Relaxed structures: Pm-3n V3Sb(100) on Pm-3n V3Sn(100)

1 cell of V3Sb(100) on 1 of V3Sn(100), with [010] along [010]; the film is strained by +0.6% and +0.6% in the plane and −0.2% along its normal. The learned potential PET-MAD placed the film on the substrate, for up to three pairs of terminations. DFT then relaxed up to 6 Å on each side of the interface, with the rest of the substrate held and the rest of the film rigid, and the same atoms of each slab alone.

The strained slab of Pm-3n V3Sb(100) alone (5 Sb and 15 V atoms), relaxed in r2SCAN+rVV10:
20
Lattice="4.9276 0 0 0 4.9276 0 0 0 24" pbc="T T F"
V 0.003 1.944 6.421
Sb 2.467 2.564 7.352
V 1.179 0.074 7.611
V 3.754 0.074 7.611
V 0.003 2.422 8.647
V 2.467 1.25 9.897
V 2.467 3.674 9.927
Sb 0.003 4.913 10.007
V 0.002 2.448 11.19
Sb 2.466 2.463 12.392
V 1.237 4.925 12.392
V 3.694 4.927 12.39
V 0.003 2.465 13.619
Sb 4.927 0.001 14.745
V 2.464 1.24 14.886
V 2.463 3.689 14.888
V 0.001 2.465 16.12
V 1.215 4.921 17.063
V 3.712 4.923 17.061
Sb 2.464 2.461 17.461

The interface (5 Sb, 5 Sn and 30 V atoms), relaxed in r2SCAN+rVV10:
40
Lattice="4.9276 0 0 0 4.9276 0 0 0 38.4" pbc="T T F"
Sn 2.459 2.446 7.646
V 0.949 4.91 7.861
V 3.971 4.912 7.861
V 4.924 2.452 8.978
V 2.459 1.254 10.221
V 2.459 3.655 10.211
Sn 4.925 4.913 10.347
V 4.927 2.45 11.457
V 1.232 0 12.72
V 3.696 0 12.72
Sn 2.464 2.464 12.72
V 0 2.459 13.946
V 2.464 1.209 15.166
V 2.464 3.711 15.17
Sn 0 4.923 15.176
V 0.005 2.459 16.393
Sn 2.469 2.458 17.621
V 1.243 4.922 17.629
V 3.695 4.922 17.633
V 0.005 2.46 18.847
V 2.472 1.217 20.072
V 2.472 3.702 20.072
Sb 0.009 4.923 20.063
V 0.008 2.46 21.279
Sb 2.472 2.459 22.503
V 1.237 4.923 22.505
V 3.708 4.923 22.505
V 0.008 2.459 23.745
V 2.474 1.224 24.941
V 2.471 3.696 24.939
Sb 0.009 4.923 24.939
V 0.009 2.46 26.136
Sb 2.473 2.458 27.32
V 1.241 4.92 27.396
V 3.706 4.921 27.396
V 0.011 2.46 28.652
V 2.474 1.348 29.759
V 2.474 3.572 29.756
Sb 0.01 4.924 29.927
V 0.01 2.458 30.835

The strained slab of Pm-3n V3Sb(100) alone (5 Sb and 15 V atoms), relaxed in r2SCAN+rVV10:
20
Lattice="4.9276 0 0 0 4.9276 0 0 0 24" pbc="T T F"
Sb 0.015 4.925 6.46
V 2.479 1.109 6.953
V 2.479 3.813 6.952
V 0.012 2.462 7.862
V 1.23 4.926 9.097
V 3.724 4.926 9.097
Sb 2.476 2.462 9.218
V 0.013 2.462 10.355
V 2.478 1.227 11.589
V 2.476 3.699 11.588
Sb 0.013 4.925 11.587
V 0.013 2.462 12.784
Sb 2.478 2.46 13.968
V 1.246 4.922 14.044
V 3.71 4.923 14.044
V 0.015 2.462 15.3
V 2.478 1.351 16.407
V 2.479 3.575 16.404
Sb 0.015 4.926 16.575
V 0.014 2.46 17.483

The interface (5 Sb, 5 Sn and 30 V atoms), relaxed in r2SCAN+rVV10:
40
Lattice="4.9276 0 0 0 4.9276 0 0 0 36" pbc="T T F"
Sn 2.459 2.446 6.535
V 0.949 4.91 6.75
V 3.971 4.912 6.75
V 4.924 2.452 7.867
V 2.459 1.254 9.11
V 2.459 3.655 9.1
Sn 4.925 4.913 9.236
V 4.927 2.45 10.346
V 1.232 0 11.609
V 3.696 0 11.609
Sn 2.464 2.464 11.609
V 0.009 2.473 12.851
V 2.426 1.242 14.029
V 2.423 3.682 14.032
Sn 4.867 4.924 14.08
V 0.224 2.453 15.308
V 1.477 4.897 16.294
Sn 2.686 2.459 16.552
V 3.972 0.001 16.858
V 0.215 2.917 17.65
V 1.358 0.823 18.465
V 2.553 3.758 19.396
Sb 3.827 1.297 19.559
V 0.088 3.793 19.801
V 1.383 1.291 20.798
V 3.925 0.082 22.049
V 3.931 2.518 22.049
Sb 1.496 3.76 22.055
V 1.415 1.282 23.271
Sb 3.895 1.305 24.488
V 0.197 3.768 24.486
V 2.667 3.766 24.488
V 1.433 1.307 25.715
Sb 1.429 3.771 26.84
V 3.894 0.081 26.982
V 3.893 2.531 26.984
V 1.43 1.307 28.216
V 0.215 3.765 29.157
V 2.645 3.763 29.158
Sb 3.894 1.302 29.557
